Relaxed structures from a DFT study of SiMe3(OH) adsorbed on β-Si3N4(0001) with 6.0 NH2 and 6.0 NH per nm²

They can include metastable forms and reference structures, such as a clean host or a free molecule. Learned potentials proposed many of the starting structures, and made any amorphous part.

A slab (C3H55N69OSi46), relaxed in r2SCAN+rVV10 with the first 60 atoms held:
174
Lattice="13.1581 0 0 -6.5791 11.3953 0 0 0 30" pbc="T T F"
H 10.907 0.976 5
H 6.859 1.361 5
H 1.971 1.461 5
H 4.328 4.775 5
H 0.28 5.159 5
H 8.55 5.26 5
H -2.251 8.573 5
H 6.859 8.957 5
H 1.971 9.058 5
H 4.546 1.866 5.36
H -0.657 2.727 5.36
H 9.268 3.005 5.359
H -2.033 5.664 5.36
H 5.922 6.525 5.36
H 2.689 6.803 5.359
H 4.546 9.463 5.36
H -0.657 10.323 5.36
H -3.89 10.602 5.359
N 8.772 0 6.197
Si 10.487 0.212 6.197
Si 7.731 1.379 6.197
Si 1.52 2.207 6.197
N -0.203 2.392 6.197
N 4.609 2.426 6.197
N 8.752 2.779 6.197
N 2.193 3.798 6.197
Si 3.908 4.011 6.197
Si 1.152 5.177 6.197
Si 8.099 6.006 6.197
N -1.97 6.225 6.197
N 6.376 6.191 6.197
N 2.173 6.577 6.197
N -4.386 7.597 6.197
Si -2.672 7.809 6.197
Si 7.731 8.975 6.197
Si 1.52 9.804 6.197
N -0.203 9.989 6.197
N 4.609 10.023 6.197
N -4.406 10.375 6.197
N 4.386 0 7.649
N 10.985 1.02 7.649
N 1.97 1.372 7.649
N 6.782 1.406 7.649
Si 5.059 1.591 7.649
Si -1.152 2.42 7.649
Si 9.251 3.586 7.649
N -2.193 3.799 7.649
N 4.406 4.818 7.649
N 0.203 5.205 7.649
N 8.549 5.171 7.649
Si -1.52 5.389 7.649
Si 5.427 6.218 7.649
Si 2.672 7.384 7.649
N 4.386 7.597 7.649
N -2.173 8.617 7.649
N 1.97 8.969 7.649
N 6.782 9.003 7.649
Si 5.059 9.188 7.649
Si -1.152 10.017 7.649
Si -3.908 11.183 7.649
Si 10.492 0.199 9.101
Si 7.74 1.388 9.103
Si 1.506 2.211 9.097
N -0.218 2.39 9.094
N 4.617 2.413 9.097
N 8.758 2.793 9.093
N 2.193 3.799 9.131
Si 3.914 4 9.103
Si 1.16 5.191 9.102
Si 8.083 6.008 9.101
N -1.96 6.214 9.093
N 6.357 6.19 9.097
N 2.181 6.593 9.098
N 8.769 7.598 9.122
Si -2.668 7.798 9.104
Si 7.736 8.985 9.102
Si 1.507 9.806 9.102
N -0.22 9.986 9.099
N 4.618 10.009 9.096
N -4.401 10.39 9.096
N 2.194 11.394 9.122
Si -1.171 2.407 10.55
Si -1.502 5.381 10.549
Si -3.907 11.2 10.55
N 4.387 -0.001 10.647
N 10.989 1 10.554
N 1.957 1.38 10.555
N 6.803 1.412 10.558
Si 5.087 1.584 10.553
Si 9.244 3.608 10.551
N -2.194 3.798 10.636
N 4.4 4.806 10.559
N 0.219 5.215 10.557
N 8.533 5.182 10.553
Si 5.415 6.208 10.56
Si 2.666 7.405 10.56
N -2.181 8.596 10.562
N 1.952 8.979 10.56
N 6.797 9.02 10.558
Si 5.076 9.189 10.561
Si -1.17 9.997 10.555
N 4.386 7.6 10.656
N -0.163 2.426 11.931
N 4.56 2.46 11.92
N 8.751 2.745 11.934
N -2.006 6.235 11.933
N 6.423 6.21 11.941
N 2.171 6.527 11.943
N -0.159 10.015 11.933
N 4.569 10.059 11.945
N -4.416 10.336 11.938
Si 10.47 0.233 12.022
Si 7.735 1.381 12.035
Si 1.529 2.225 11.995
Si 3.898 4.027 12.024
Si 1.139 5.168 12.025
Si 8.122 6.01 12.022
Si -2.675 7.799 12.037
Si 7.725 8.959 12.021
Si 1.535 9.814 12.023
N 8.767 0.002 12.159
N 2.192 3.8 12.196
N -4.385 7.604 12.16
H 9.493 2.723 12.631
H -0.504 3.104 12.612
H -2.416 5.605 12.62
H 2.922 6.493 12.632
H 6.082 6.88 12.629
H 4.157 9.428 12.631
H 4.427 1.86 12.723
H -3.744 10.436 12.689
H -0.633 10.418 12.732
N 10.885 1.14 13.427
N 4.347 4.905 13.441
N 0.145 5.089 13.437
N 8.695 5.204 13.432
N 6.744 8.897 13.438
N 2.078 8.993 13.441
H 1.383 0.499 13.542
N 1.941 1.347 13.475
N 6.887 1.546 13.526
N -2.118 8.441 13.535
H 11.848 1.359 13.622
H 6.381 2.424 13.565
H 8.396 4.266 13.645
H 5.323 5.128 13.574
H -0.544 5.815 13.574
H 1.775 8.041 13.589
H -1.107 8.498 13.571
H 6.057 9.62 13.591
H 6.226 0.827 13.793
H 3.395 0.606 13.948
H -2.478 9.327 13.866
O 4.194 0.082 14.271
H 10.351 0.935 14.259
H 1.704 1.943 14.264
H 3.912 4.595 14.299
H 0.652 4.902 14.291
H 8.793 5.778 14.256
H 7.222 8.634 14.288
H 2.036 9.538 14.29
H -0.59 9.561 15.807
H 0.241 11.129 15.798
Si 4.37 0.03 15.92
H 5.214 2.343 16.14
C -0.588 10.566 16.236
H -3.639 9.441 16.262
H 3.461 2.298 16.372
H -4.59 10.923 16.415
C 4.396 1.774 16.591
C -3.628 10.461 16.657
H -0.396 10.468 17.308
H 4.534 1.791 17.674
H -3.558 10.397 17.745

A slab (C3H55N69OSi46), relaxed in r2SCAN+rVV10 with the first 60 atoms held:
174
Lattice="13.1581 0 0 -6.5791 11.3953 0 0 0 30" pbc="T T F"
H 10.907 0.976 5
H 6.859 1.361 5
H 1.971 1.461 5
H 4.328 4.775 5
H 0.28 5.159 5
H 8.55 5.26 5
H -2.251 8.573 5
H 6.859 8.957 5
H 1.971 9.058 5
H 4.546 1.866 5.36
H -0.657 2.727 5.36
H 9.268 3.005 5.359
H -2.033 5.664 5.36
H 5.922 6.525 5.36
H 2.689 6.803 5.359
H 4.546 9.463 5.36
H -0.657 10.323 5.36
H -3.89 10.602 5.359
N 8.772 0 6.197
Si 10.487 0.212 6.197
Si 7.731 1.379 6.197
Si 1.52 2.207 6.197
N -0.203 2.392 6.197
N 4.609 2.426 6.197
N 8.752 2.779 6.197
N 2.193 3.798 6.197
Si 3.908 4.011 6.197
Si 1.152 5.177 6.197
Si 8.099 6.006 6.197
N -1.97 6.225 6.197
N 6.376 6.191 6.197
N 2.173 6.577 6.197
N -4.386 7.597 6.197
Si -2.672 7.809 6.197
Si 7.731 8.975 6.197
Si 1.52 9.804 6.197
N -0.203 9.989 6.197
N 4.609 10.023 6.197
N -4.406 10.375 6.197
N 4.386 0 7.649
N 10.985 1.02 7.649
N 1.97 1.372 7.649
N 6.782 1.406 7.649
Si 5.059 1.591 7.649
Si -1.152 2.42 7.649
Si 9.251 3.586 7.649
N -2.193 3.799 7.649
N 4.406 4.818 7.649
N 0.203 5.205 7.649
N 8.549 5.171 7.649
Si -1.52 5.389 7.649
Si 5.427 6.218 7.649
Si 2.672 7.384 7.649
N 4.386 7.597 7.649
N -2.173 8.617 7.649
N 1.97 8.969 7.649
N 6.782 9.003 7.649
Si 5.059 9.188 7.649
Si -1.152 10.017 7.649
Si -3.908 11.183 7.649
Si 10.493 0.199 9.102
Si 7.739 1.389 9.101
Si 1.506 2.21 9.102
N -0.219 2.39 9.094
N 4.619 2.415 9.094
N 8.759 2.791 9.094
N 2.193 3.8 9.128
Si 3.914 4 9.102
Si 1.159 5.19 9.101
Si 8.084 6.006 9.103
N -1.962 6.212 9.094
N 6.359 6.192 9.096
N 2.18 6.592 9.095
N -4.385 7.596 9.132
Si -2.664 7.797 9.101
Si 7.737 8.986 9.104
Si 1.505 9.804 9.103
N -0.22 9.99 9.096
N 4.618 10.009 9.096
N -4.397 10.387 9.096
N 2.192 11.394 9.131
Si -1.504 5.376 10.55
N 4.387 0.005 10.647
N 10.988 0.998 10.557
N 1.955 1.381 10.554
N 6.797 1.422 10.557
Si 5.077 1.592 10.555
Si -1.163 2.401 10.555
Si 9.246 3.601 10.555
N 10.965 3.792 10.641
N 4.412 4.802 10.556
N 0.215 5.217 10.555
N 8.527 5.172 10.557
Si 5.414 6.209 10.558
Si 2.664 7.4 10.559
N 4.383 7.598 10.649
N -2.163 8.6 10.561
N 1.943 8.972 10.561
N 6.797 9.012 10.56
Si 5.076 9.183 10.558
Si -1.163 10.012 10.556
Si -3.912 11.204 10.553
N -0.16 2.41 11.936
N 4.565 2.455 11.938
N 8.76 2.727 11.94
N -2.034 6.23 11.929
N 6.418 6.223 11.942
N 2.171 6.521 11.939
N -0.165 10.033 11.947
N 4.56 10.045 11.94
N -4.407 10.324 11.927
Si 10.477 0.224 12.022
Si 7.729 1.368 12.017
Si 1.533 2.204 12.023
Si 3.895 4.027 12.019
Si 1.143 5.156 12.018
Si 8.111 6.006 12.02
Si -2.69 7.805 12.003
Si 7.723 8.963 12.029
Si 1.534 9.808 12.025
N 8.771 0.001 12.184
N 2.192 3.796 12.175
N 8.771 7.596 12.177
H 4.133 1.818 12.608
H 9.52 2.677 12.618
H -0.504 3.075 12.627
H -2.466 5.594 12.6
H 2.927 6.475 12.622
H 6.082 6.896 12.63
H 4.153 9.413 12.628
H -0.481 10.749 12.603
H -3.769 10.446 12.704
N 10.916 1.124 13.431
N 6.721 1.309 13.424
N 2.104 1.409 13.435
N 4.331 4.924 13.43
N 0.138 5.08 13.421
N 8.674 5.181 13.432
H -1.168 8.881 13.385
N 6.742 8.906 13.447
N 2.084 8.972 13.431
H 6.059 2.065 13.528
H -0.542 5.815 13.55
N -2.142 8.594 13.471
H 6.073 9.658 13.546
H 11.898 1.314 13.573
H 8.369 4.227 13.56
H 5.309 5.136 13.57
H 1.784 8.016 13.555
H 1.842 0.477 13.713
H 2.24 2 14.24
H -2.205 7.919 14.23
H 10.479 0.798 14.282
H 7.226 1.146 14.285
H 3.895 4.608 14.285
H 0.621 4.86 14.28
H 8.57 5.716 14.284
H 7.296 8.822 14.291
H 2.008 9.497 14.292
H -3.002 9.74 14.464
O -3.479 10.311 15.128
H -0.38 10.549 15.151
H 4.425 1.743 15.268
C -0.777 10.286 16.135
C 4.072 1.4 16.243
H -0.729 9.198 16.237
Si -2.528 10.926 16.322
H 3.073 1.813 16.411
H -0.117 10.717 16.892
H 4.73 1.818 17.01
C -3.233 10.409 17.972
H -3.219 9.322 18.084
H -4.271 10.737 18.067
H -2.671 10.839 18.804

A slab (C3H55N69OSi46), relaxed in r2SCAN+rVV10 with the first 60 atoms held:
174
Lattice="13.1581 0 0 -6.5791 11.3953 0 0 0 30" pbc="T T F"
H 10.907 0.976 5
H 6.859 1.361 5
H 1.971 1.461 5
H 4.328 4.775 5
H 0.28 5.159 5
H 8.55 5.26 5
H -2.251 8.573 5
H 6.859 8.957 5
H 1.971 9.058 5
H 4.546 1.866 5.36
H -0.657 2.727 5.36
H 9.268 3.005 5.359
H -2.033 5.664 5.36
H 5.922 6.525 5.36
H 2.689 6.803 5.359
H 4.546 9.463 5.36
H -0.657 10.323 5.36
H -3.89 10.602 5.359
N 8.772 0 6.197
Si 10.487 0.212 6.197
Si 7.731 1.379 6.197
Si 1.52 2.207 6.197
N -0.203 2.392 6.197
N 4.609 2.426 6.197
N 8.752 2.779 6.197
N 2.193 3.798 6.197
Si 3.908 4.011 6.197
Si 1.152 5.177 6.197
Si 8.099 6.006 6.197
N -1.97 6.225 6.197
N 6.376 6.191 6.197
N 2.173 6.577 6.197
N -4.386 7.597 6.197
Si -2.672 7.809 6.197
Si 7.731 8.975 6.197
Si 1.52 9.804 6.197
N -0.203 9.989 6.197
N 4.609 10.023 6.197
N -4.406 10.375 6.197
N 4.386 0 7.649
N 10.985 1.02 7.649
N 1.97 1.372 7.649
N 6.782 1.406 7.649
Si 5.059 1.591 7.649
Si -1.152 2.42 7.649
Si 9.251 3.586 7.649
N -2.193 3.799 7.649
N 4.406 4.818 7.649
N 0.203 5.205 7.649
N 8.549 5.171 7.649
Si -1.52 5.389 7.649
Si 5.427 6.218 7.649
Si 2.672 7.384 7.649
N 4.386 7.597 7.649
N -2.173 8.617 7.649
N 1.97 8.969 7.649
N 6.782 9.003 7.649
Si 5.059 9.188 7.649
Si -1.152 10.017 7.649
Si -3.908 11.183 7.649
N 8.772 -0.001 9.125
Si 10.492 0.2 9.103
Si 7.741 1.388 9.098
Si 1.507 2.209 9.099
N -0.22 2.388 9.098
N 4.615 2.415 9.095
N 8.759 2.793 9.095
N 2.191 3.799 9.126
Si 3.91 4.003 9.102
Si 1.157 5.19 9.107
Si 8.083 6.006 9.102
N -1.96 6.209 9.098
N 6.359 6.19 9.097
N 2.181 6.591 9.093
N -4.386 7.597 9.131
Si -2.664 7.794 9.101
Si 7.738 8.987 9.103
Si 1.507 9.805 9.101
N -0.219 9.988 9.095
N 4.619 10.011 9.095
N -4.397 10.39 9.096
Si 5.079 1.586 10.547
N 10.977 1.003 10.558
N 1.961 1.38 10.553
N 6.797 1.407 10.551
Si -1.169 2.402 10.555
Si 9.245 3.603 10.556
N 4.4 4.806 10.556
N 0.221 5.214 10.563
N 8.53 5.176 10.557
Si -1.496 5.382 10.561
Si 5.412 6.206 10.559
Si 2.668 7.401 10.553
N 4.388 7.601 10.65
N -2.17 8.599 10.556
N 1.955 8.976 10.554
N 6.796 9.021 10.558
Si 5.075 9.188 10.559
Si -1.162 10.002 10.555
Si -3.91 11.2 10.556
N 4.389 0 10.654
N 10.965 3.796 10.655
N -0.158 2.381 11.933
N 4.588 2.476 11.921
N 8.742 2.729 11.937
N -2.024 6.247 11.939
N 6.419 6.212 11.941
N 2.166 6.531 11.928
N -0.157 10.009 11.937
N 4.569 10.057 11.942
N -4.394 10.32 11.944
Si 10.476 0.23 12.03
Si 7.725 1.359 12.011
Si 1.537 2.221 12.01
Si 3.896 4.037 12.028
Si 1.144 5.17 12.047
Si 8.114 6.007 12.02
Si -2.684 7.819 12.017
Si 7.721 8.96 12.022
Si 1.538 9.799 12.021
N 2.195 3.797 12.172
N 8.769 7.598 12.182
N 2.187 11.391 12.179
H 9.501 2.679 12.616
H -2.456 5.617 12.614
H 2.886 6.541 12.647
H 6.074 6.881 12.628
H 4.169 9.422 12.632
H -3.615 10.226 12.597
H -0.519 10.654 12.635
H 4.516 1.869 12.726
H -0.579 2.882 12.707
H 1.761 0.379 13.418
N 10.858 1.127 13.45
N 6.734 1.325 13.443
N 8.686 5.18 13.427
N -2.244 8.726 13.426
N 6.725 8.896 13.431
N 2.089 8.971 13.433
N 1.885 1.385 13.504
N 4.333 4.892 13.45
N 0.268 5.237 13.514
H -0.545 5.835 13.537
H 8.387 4.226 13.566
H 5.292 5.136 13.636
H 1.745 8.038 13.609
H -1.257 8.887 13.57
H 6.069 9.65 13.576
H 6.277 2.195 13.684
H 11.796 1.338 13.757
H 2.792 1.564 13.916
H 0.125 4.391 14.052
H 10.274 0.914 14.246
H 7.233 0.972 14.248
H 3.787 4.733 14.283
H 8.639 5.715 14.283
H -2.679 8.388 14.274
H 7.222 8.675 14.283
H 2.095 9.526 14.277
H 0.736 2.069 14.58
O 0.02 2.54 15.103
H 1.99 4.827 15.78
H 2.866 3.33 16.157
H -0.964 5.133 16.394
C 2.071 4.002 16.494
Si 0.431 3.106 16.594
H -1.897 3.793 17.067
C -0.923 4.288 17.086
H 1.324 0.987 17.52
H 2.375 4.412 17.46
C 0.553 1.701 17.82
H -0.392 1.157 17.886
H -0.768 4.686 18.091
H 0.804 2.059 18.821

A slab (C3H55N69OSi46), relaxed in r2SCAN+rVV10 with the first 60 atoms held:
174
Lattice="13.1581 0 0 -6.5791 11.3953 0 0 0 30" pbc="T T F"
H 10.907 0.976 5
H 6.859 1.361 5
H 1.971 1.461 5
H 4.328 4.775 5
H 0.28 5.159 5
H 8.55 5.26 5
H -2.251 8.573 5
H 6.859 8.957 5
H 1.971 9.058 5
H 4.546 1.866 5.36
H -0.657 2.727 5.36
H 9.268 3.005 5.359
H -2.033 5.664 5.36
H 5.922 6.525 5.36
H 2.689 6.803 5.359
H 4.546 9.463 5.36
H -0.657 10.323 5.36
H -3.89 10.602 5.359
N 8.772 0 6.197
Si 10.487 0.212 6.197
Si 7.731 1.379 6.197
Si 1.52 2.207 6.197
N -0.203 2.392 6.197
N 4.609 2.426 6.197
N 8.752 2.779 6.197
N 2.193 3.798 6.197
Si 3.908 4.011 6.197
Si 1.152 5.177 6.197
Si 8.099 6.006 6.197
N -1.97 6.225 6.197
N 6.376 6.191 6.197
N 2.173 6.577 6.197
N -4.386 7.597 6.197
Si -2.672 7.809 6.197
Si 7.731 8.975 6.197
Si 1.52 9.804 6.197
N -0.203 9.989 6.197
N 4.609 10.023 6.197
N -4.406 10.375 6.197
N 4.386 0 7.649
N 10.985 1.02 7.649
N 1.97 1.372 7.649
N 6.782 1.406 7.649
Si 5.059 1.591 7.649
Si -1.152 2.42 7.649
Si 9.251 3.586 7.649
N -2.193 3.799 7.649
N 4.406 4.818 7.649
N 0.203 5.205 7.649
N 8.549 5.171 7.649
Si -1.52 5.389 7.649
Si 5.427 6.218 7.649
Si 2.672 7.384 7.649
N 4.386 7.597 7.649
N -2.173 8.617 7.649
N 1.97 8.969 7.649
N 6.782 9.003 7.649
Si 5.059 9.188 7.649
Si -1.152 10.017 7.649
Si -3.908 11.183 7.649
N 8.771 0.002 9.131
Si 10.494 0.2 9.103
Si 7.737 1.391 9.103
Si 1.506 2.209 9.101
N -0.218 2.392 9.094
N 4.616 2.412 9.095
N 8.759 2.793 9.095
N 2.195 3.799 9.131
Si 3.915 3.999 9.103
Si 1.161 5.189 9.101
Si 8.084 6.006 9.102
N -1.96 6.213 9.094
N 6.36 6.188 9.095
N 2.183 6.59 9.094
N 8.77 7.596 9.129
Si -2.667 7.798 9.102
Si 7.736 8.986 9.102
Si 1.508 9.805 9.104
N -0.218 9.991 9.096
N 4.617 10.009 9.096
N -4.401 10.389 9.094
N 10.993 1.001 10.557
N 1.948 1.377 10.556
N 6.791 1.426 10.564
Si 5.068 1.583 10.556
Si -1.163 2.408 10.555
Si 9.254 3.606 10.552
N -2.188 3.802 10.642
N 4.419 4.793 10.56
N 0.22 5.219 10.556
N 8.533 5.175 10.556
Si -1.499 5.389 10.555
Si 5.418 6.204 10.559
Si 2.669 7.401 10.555
N 4.388 7.593 10.648
N -2.174 8.602 10.555
N 1.958 8.976 10.556
N 6.794 9.017 10.557
Si 5.074 9.182 10.559
Si -1.166 10.005 10.553
Si -3.918 11.198 10.555
N -2.198 11.394 10.647
N -0.164 2.422 11.94
N 4.548 2.435 11.948
N 8.781 2.721 11.933
N 6.426 6.218 11.94
N -2.008 6.255 11.936
N 2.184 6.518 11.934
N -0.154 10.012 11.924
N 4.56 10.044 11.942
N -4.408 10.324 11.939
Si 10.479 0.222 12.02
Si 7.743 1.365 12.008
Si 1.529 2.21 12.018
Si 3.896 4.021 12.022
Si 1.147 5.162 12.02
Si 8.122 6.011 12.018
Si -2.676 7.825 12.021
Si 7.723 8.959 12.02
Si 1.539 9.8 12.028
N 8.772 0 12.171
N 2.192 3.796 12.183
N -4.383 7.6 12.18
H 4.065 1.805 12.593
H 9.553 2.656 12.598
H -0.502 3.101 12.622
H -2.415 5.624 12.626
H 2.938 6.477 12.619
H 6.088 6.898 12.62
H 4.137 9.419 12.629
H -3.648 10.278 12.616
H -0.579 10.483 12.714
N 10.908 1.123 13.434
N 2.097 1.377 13.421
H 5.995 2.083 13.354
N 4.344 4.918 13.427
N 0.148 5.095 13.428
N 8.691 5.178 13.421
N -2.258 8.716 13.44
N 6.725 8.884 13.428
N 2.088 8.973 13.438
N 6.786 1.452 13.482
H 8.406 4.217 13.539
H 1.792 8.007 13.498
H 1.793 0.424 13.557
H 11.887 1.328 13.57
H 5.321 5.137 13.556
H -0.508 5.851 13.569
H 6.047 9.619 13.568
H -1.296 8.897 13.689
H 7.378 1.845 14.211
H 10.487 0.763 14.28
H 2.043 1.906 14.28
H 3.911 4.613 14.287
H 0.646 4.88 14.281
H 8.626 5.698 14.284
H -2.792 8.45 14.256
H 7.21 8.658 14.284
H 1.787 9.47 14.271
H 6.536 0.034 14.46
O -0.073 10.609 15.028
H -3.181 10.696 15.37
H 3.96 0.931 15.704
C -2.661 11.311 16.109
H -1.447 8.239 16.347
Si -0.936 10.666 16.426
H -3.261 11.339 17.023
C -0.98 8.915 17.067
H 0.033 8.547 17.25
H 6.537 1.414 17.304
C 6.484 0.385 17.671
H 7.506 0.052 17.87
H -1.534 8.842 18.005
H 5.948 0.405 18.623
